Relaxed structures from a DFT study of interstitial H at the threading edge (a-type) dislocation in SiC (P63mc)

They can include metastable forms and reference structures, such as a clean host or a free molecule. Learned potentials proposed many of the starting structures, and made any amorphous part.

The defect in the perfect supercell (C240HSi240, charge -3), relaxed in r2SCAN:
481
Lattice="15.3883 -15.992 0 15.3883 15.992 0 0 0 10.0766" pbc="T T T"
Si 16.929 -13.319 0.005
Si 12.312 -10.659 0
Si 15.39 -10.661 0
Si 18.469 -10.661 0.001
Si 7.694 -7.993 0.001
Si 10.772 -7.993 0.001
Si 13.851 -7.995 0.001
Si 16.929 -7.996 0.002
Si 20.007 -7.995 0.002
Si 6.155 -5.327 0
Si 9.233 -5.327 0.001
Si 12.312 -5.328 0.002
Si 15.391 -5.329 0.002
Si 18.468 -5.329 0.002
Si 21.546 -5.328 0.001
Si 24.625 -5.327 0.001
Si 4.623 -2.666 0.005
Si 7.694 -2.661 0.001
Si 10.774 -2.663 0.002
Si 13.852 -2.663 0.002
Si 16.929 -2.664 0.002
Si 20.006 -2.664 0.002
Si 23.084 -2.663 0.001
Si 26.162 -2.662 0
Si 0.002 0.002 0.007
Si 3.079 0.002 0.007
Si 9.236 0.003 0.001
Si 12.313 0.003 0.002
Si 15.391 0.003 0.002
Si 18.468 0.003 0.001
Si 21.545 0.002 0.001
Si 24.622 0.002 0
Si 7.696 2.667 0.001
Si 10.774 2.667 0.002
Si 13.851 2.667 0.002
Si 16.929 2.667 0.002
Si 20.005 2.667 0.001
Si 23.083 2.667 0.001
Si 26.161 2.667 0
Si 6.158 5.333 0.001
Si 9.236 5.333 0.001
Si 12.313 5.333 0.001
Si 15.39 5.333 0.001
Si 18.467 5.333 0
Si 21.545 5.333 0
Si 24.622 5.333 0
Si 7.697 7.999 0.002
Si 10.774 7.998 0.001
Si 13.851 7.998 0.001
Si 16.928 7.998 0
Si 20.005 7.998 0
Si 12.314 10.664 0
Si 13.845 13.325 0.004
Si 16.928 13.33 0.007
C 15.386 -15.988 1.894
C 13.848 -13.324 1.886
C 16.928 -13.318 1.891
C 12.311 -10.659 1.889
C 15.39 -10.659 1.89
C 18.468 -10.659 1.89
C 7.695 -7.995 1.889
C 10.772 -7.994 1.889
C 13.85 -7.995 1.889
C 16.928 -7.995 1.889
C 20.006 -7.994 1.889
C 6.158 -5.33 1.889
C 9.235 -5.329 1.889
C 12.313 -5.33 1.89
C 15.39 -5.33 1.89
C 18.468 -5.33 1.889
C 21.545 -5.329 1.889
C 24.622 -5.329 1.889
C 4.624 -2.668 1.891
C 7.696 -2.664 1.89
C 10.774 -2.664 1.89
C 13.851 -2.664 1.89
C 16.928 -2.665 1.889
C 20.005 -2.664 1.889
C 23.082 -2.664 1.889
C 26.159 -2.665 1.889
C 3.083 0.004 1.895
C 6.16 0.002 1.886
C 9.237 0.002 1.889
C 12.314 0.001 1.89
C 15.39 0.001 1.889
C 18.467 0.001 1.889
C 21.544 0.001 1.889
C 24.621 0.001 1.888
C 27.697 0.002 1.886
C 4.62 2.669 1.886
C 7.696 2.667 1.889
C 10.774 2.667 1.889
C 13.851 2.667 1.889
C 16.927 2.667 1.889
C 20.005 2.666 1.889
C 23.082 2.666 1.889
C 26.16 2.666 1.888
C 6.158 5.333 1.889
C 9.235 5.332 1.889
C 12.312 5.332 1.889
C 15.389 5.332 1.889
C 18.467 5.332 1.889
C 21.545 5.332 1.889
C 24.622 5.332 1.889
C 7.695 7.998 1.889
C 10.772 7.997 1.889
C 13.849 7.997 1.889
C 16.927 7.997 1.888
C 20.005 7.997 1.889
C 12.31 10.662 1.889
C 15.388 10.661 1.885
C 18.468 10.661 1.886
C 13.843 13.324 1.891
C 16.928 13.324 1.894
Si 15.39 -14.211 2.518
Si 13.85 -11.55 2.518
Si 16.928 -11.55 2.525
Si 9.232 -8.884 2.518
Si 12.31 -8.884 2.518
Si 15.389 -8.885 2.519
Si 18.467 -8.885 2.519
Si 21.544 -8.884 2.518
Si 7.693 -6.218 2.52
Si 10.772 -6.218 2.519
Si 13.85 -6.219 2.519
Si 16.928 -6.22 2.519
Si 20.006 -6.219 2.519
Si 23.083 -6.218 2.519
Si 6.155 -3.552 2.525
Si 9.232 -3.552 2.519
Si 12.311 -3.553 2.519
Si 15.388 -3.554 2.518
Si 18.466 -3.554 2.518
Si 21.543 -3.554 2.518
Si 24.622 -3.553 2.519
Si 1.539 -0.887 2.521
Si 4.62 -0.891 2.519
Si 7.694 -0.887 2.519
Si 10.773 -0.888 2.519
Si 13.85 -0.888 2.519
Si 16.927 -0.889 2.519
Si 20.004 -0.888 2.519
Si 23.082 -0.888 2.518
Si 26.16 -0.888 2.518
Si 29.235 -0.891 2.518
Si 3.076 1.782 2.518
Si 6.154 1.777 2.518
Si 9.233 1.777 2.518
Si 12.311 1.777 2.518
Si 15.388 1.777 2.518
Si 18.465 1.777 2.518
Si 21.543 1.777 2.518
Si 24.621 1.777 2.518
Si 27.7 1.776 2.517
Si 4.617 4.442 2.519
Si 7.695 4.442 2.519
Si 10.772 4.443 2.519
Si 13.85 4.443 2.519
Si 16.927 4.443 2.518
Si 20.004 4.443 2.518
Si 23.082 4.442 2.518
Si 26.161 4.442 2.518
Si 9.233 7.108 2.518
Si 12.31 7.108 2.518
Si 15.388 7.109 2.518
Si 18.465 7.109 2.518
Si 21.543 7.108 2.518
Si 10.773 9.774 2.519
Si 13.849 9.775 2.518
Si 16.927 9.776 2.517
Si 20.005 9.775 2.518
Si 12.311 12.439 2.524
Si 15.384 12.439 2.518
Si 18.47 12.439 2.518
C 15.385 -14.209 4.406
C 16.924 -11.552 4.419
C 13.845 -11.549 4.413
C 9.229 -8.887 4.414
C 12.306 -8.886 4.414
C 15.385 -8.887 4.415
C 18.463 -8.887 4.415
C 21.541 -8.886 4.414
C 7.691 -6.221 4.415
C 10.768 -6.221 4.414
C 13.845 -6.221 4.414
C 16.923 -6.222 4.415
C 20.001 -6.221 4.414
C 23.079 -6.221 4.414
C 6.152 -3.555 4.419
C 9.23 -3.556 4.415
C 12.307 -3.557 4.415
C 15.384 -3.557 4.415
C 18.461 -3.557 4.414
C 21.539 -3.557 4.414
C 24.617 -3.556 4.415
C 1.536 -0.889 4.413
C 4.621 -0.893 4.406
C 7.694 -0.89 4.414
C 10.77 -0.891 4.414
C 13.846 -0.892 4.414
C 16.922 -0.892 4.414
C 20 -0.891 4.414
C 23.077 -0.891 4.413
C 26.154 -0.89 4.413
C 29.228 -0.893 4.405
C 3.076 1.784 4.406
C 6.153 1.775 4.414
C 9.23 1.774 4.415
C 12.307 1.774 4.415
C 15.384 1.773 4.414
C 18.461 1.773 4.414
C 21.539 1.774 4.414
C 24.617 1.774 4.414
C 27.695 1.775 4.413
C 4.614 4.443 4.414
C 7.691 4.441 4.414
C 10.768 4.44 4.414
C 13.845 4.439 4.414
C 16.923 4.439 4.414
C 20 4.439 4.414
C 23.078 4.44 4.414
C 26.156 4.441 4.413
C 9.229 7.105 4.414
C 12.306 7.104 4.414
C 15.384 7.104 4.414
C 18.463 7.104 4.414
C 21.541 7.104 4.414
C 10.768 9.771 4.414
C 13.845 9.769 4.413
C 16.924 9.771 4.413
C 20.003 9.769 4.413
C 12.308 12.437 4.419
C 15.379 12.432 4.405
C 18.47 12.432 4.405
Si 13.849 -13.327 5.039
Si 12.308 -10.663 5.038
Si 15.387 -10.666 5.041
Si 18.462 -10.666 5.041
Si 10.769 -7.997 5.038
Si 13.847 -7.998 5.039
Si 16.924 -7.999 5.039
Si 20.001 -7.998 5.039
Si 6.152 -5.33 5.041
Si 9.229 -5.332 5.039
Si 12.307 -5.333 5.038
Si 15.385 -5.334 5.038
Si 18.462 -5.334 5.038
Si 21.54 -5.334 5.038
Si 24.619 -5.332 5.038
Si 7.689 -2.666 5.042
Si 10.768 -2.667 5.039
Si 13.846 -2.667 5.039
Si 16.924 -2.668 5.039
Si 20.001 -2.667 5.039
Si 23.08 -2.667 5.039
Si 26.16 -2.667 5.041
Si 3.087 0.005 5.027
Si 6.152 -0.004 5.039
Si 9.23 -0.003 5.039
Si 12.308 -0.003 5.039
Si 15.385 -0.004 5.038
Si 18.462 -0.004 5.038
Si 21.54 -0.004 5.038
Si 24.618 -0.004 5.038
Si 27.697 -0.004 5.038
Si 30.764 0.005 5.027
Si 4.612 2.665 5.039
Si 7.69 2.663 5.039
Si 10.768 2.663 5.039
Si 13.846 2.664 5.039
Si 16.923 2.664 5.038
Si 20.001 2.664 5.038
Si 23.079 2.663 5.038
Si 26.159 2.663 5.038
Si 6.152 5.329 5.038
Si 9.229 5.328 5.038
Si 12.307 5.328 5.038
Si 15.385 5.328 5.038
Si 18.462 5.328 5.038
Si 21.541 5.328 5.038
Si 24.619 5.328 5.038
Si 7.691 7.995 5.039
Si 10.769 7.996 5.039
Si 13.846 7.996 5.038
Si 16.924 7.997 5.038
Si 20.002 7.996 5.038
Si 23.079 7.996 5.039
Si 12.309 10.662 5.041
Si 15.384 10.662 5.038
Si 18.465 10.662 5.038
Si 16.925 13.313 5.026
Si 16.925 -13.335 5.055
Si 4.608 -2.662 5.056
Si 13.854 13.33 5.055
C 16.927 -13.354 6.939
C 13.842 -13.317 6.926
C 12.307 -10.657 6.926
C 15.388 -10.664 6.928
C 18.466 -10.664 6.929
C 7.694 -7.995 6.927
C 10.771 -7.995 6.927
C 13.85 -7.997 6.928
C 16.928 -7.997 6.928
C 20.006 -7.997 6.928
C 6.153 -5.328 6.929
C 9.232 -5.329 6.928
C 12.311 -5.331 6.927
C 15.389 -5.331 6.927
C 18.466 -5.331 6.927
C 21.543 -5.331 6.927
C 24.622 -5.33 6.927
C 4.592 -2.651 6.939
C 7.692 -2.663 6.929
C 10.773 -2.665 6.928
C 13.85 -2.666 6.927
C 16.928 -2.666 6.927
C 20.005 -2.666 6.927
C 23.082 -2.666 6.927
C 26.162 -2.664 6.928
C 3.131 0.032 6.88
C 6.169 0.002 6.927
C 9.239 0 6.927
C 12.313 0 6.927
C 15.389 0 6.927
C 18.465 -0.001 6.927
C 21.541 0 6.926
C 24.616 0 6.926
C 27.686 0.001 6.926
C 30.724 0.031 6.88
C 4.625 2.676 6.927
C 7.697 2.667 6.927
C 10.774 2.665 6.927
C 13.851 2.665 6.927
C 16.927 2.664 6.927
C 20.004 2.664 6.927
C 23.081 2.665 6.926
C 26.158 2.666 6.926
C 6.159 5.335 6.927
C 9.234 5.332 6.927
C 12.31 5.329 6.927
C 15.388 5.33 6.927
C 18.466 5.33 6.926
C 21.544 5.33 6.926
C 24.62 5.332 6.926
C 7.696 7.997 6.927
C 10.773 7.996 6.927
C 13.848 7.992 6.926
C 16.927 7.993 6.926
C 20.007 7.992 6.926
C 12.313 10.663 6.928
C 15.383 10.65 6.926
C 18.471 10.651 6.926
C 13.873 13.341 6.938
C 16.927 13.266 6.879
Si 4.628 0.895 7.546
Si 29.228 0.895 7.545
Si 16.927 11.539 7.545
Si 15.4 -12.454 7.556
Si 18.456 -12.453 7.556
Si 12.31 -12.435 7.557
Si 10.771 -9.77 7.559
Si 13.852 -9.775 7.559
Si 16.928 -9.777 7.559
Si 20.004 -9.775 7.56
Si 9.232 -7.106 7.558
Si 12.311 -7.108 7.558
Si 15.389 -7.11 7.558
Si 18.466 -7.11 7.558
Si 21.544 -7.108 7.558
Si 4.609 -4.423 7.556
Si 7.691 -4.438 7.559
Si 10.771 -4.441 7.56
Si 13.85 -4.442 7.56
Si 16.928 -4.442 7.56
Si 20.005 -4.442 7.56
Si 23.084 -4.441 7.559
Si 26.164 -4.439 7.558
Si 6.137 -1.778 7.556
Si 9.23 -1.777 7.559
Si 12.311 -1.778 7.559
Si 15.389 -1.778 7.558
Si 18.466 -1.778 7.558
Si 21.544 -1.778 7.558
Si 24.625 -1.778 7.557
Si 27.718 -1.779 7.555
Si 2.98 -1.72 7.583
Si 1.539 0.78 7.582
Si 7.698 0.888 7.559
Si 10.774 0.889 7.56
Si 13.851 0.889 7.56
Si 16.928 0.889 7.56
Si 20.004 0.889 7.559
Si 23.081 0.889 7.559
Si 26.157 0.888 7.557
Si 6.157 3.557 7.558
Si 9.234 3.554 7.558
Si 12.311 3.553 7.558
Si 15.389 3.553 7.558
Si 18.466 3.553 7.558
Si 21.544 3.553 7.557
Si 24.621 3.553 7.557
Si 7.696 6.222 7.56
Si 10.773 6.221 7.559
Si 13.849 6.22 7.559
Si 16.927 6.221 7.559
Si 20.006 6.22 7.559
Si 23.082 6.221 7.559
Si 9.235 8.886 7.558
Si 12.312 8.888 7.558
Si 15.385 8.883 7.556
Si 18.469 8.883 7.557
Si 21.542 8.888 7.558
Si 13.857 11.568 7.556
Si 15.485 14.271 7.582
H 1.539 -0.889 8.149
C 4.622 0.893 9.447
C 29.235 0.892 9.446
C 16.928 11.548 9.446
C 12.309 -12.434 9.451
C 15.387 -12.433 9.453
C 18.47 -12.433 9.453
C 10.772 -9.769 9.453
C 13.85 -9.769 9.453
C 16.929 -9.771 9.453
C 20.008 -9.769 9.454
C 9.234 -7.104 9.453
C 12.312 -7.104 9.453
C 15.39 -7.105 9.453
C 18.468 -7.105 9.453
C 21.546 -7.104 9.453
C 4.62 -4.443 9.453
C 7.696 -4.439 9.453
C 10.774 -4.439 9.453
C 13.852 -4.44 9.453
C 16.93 -4.44 9.453
C 20.007 -4.44 9.453
C 23.084 -4.44 9.453
C 26.161 -4.44 9.452
C 3.095 -1.784 9.479
C 6.161 -1.774 9.453
C 9.237 -1.774 9.454
C 12.314 -1.774 9.453
C 15.391 -1.774 9.453
C 18.468 -1.774 9.453
C 21.544 -1.774 9.452
C 24.62 -1.774 9.452
C 27.696 -1.774 9.452
C 1.54 0.909 9.478
C 7.7 0.892 9.453
C 10.776 0.891 9.453
C 13.853 0.891 9.453
C 16.929 0.891 9.453
C 20.006 0.891 9.453
C 23.082 0.891 9.452
C 26.158 0.891 9.451
C 6.16 3.559 9.452
C 9.237 3.557 9.453
C 12.314 3.556 9.453
C 15.39 3.556 9.452
C 18.467 3.556 9.452
C 21.544 3.556 9.452
C 24.621 3.557 9.452
C 7.698 6.223 9.453
C 10.775 6.221 9.453
C 13.851 6.22 9.453
C 16.929 6.22 9.452
C 20.007 6.22 9.452
C 23.084 6.221 9.452
C 9.235 8.888 9.453
C 12.312 8.886 9.453
C 15.389 8.884 9.451
C 18.468 8.884 9.451
C 21.545 8.886 9.453
C 13.849 11.548 9.452
C 15.373 14.208 9.479
Si 13.851 -13.327 10.073
Si 6.156 0.003 10.074
Si 27.701 0.002 10.073
Si 4.618 2.666 10.074
Si 15.39 10.665 10.073
Si 18.466 10.665 10.073
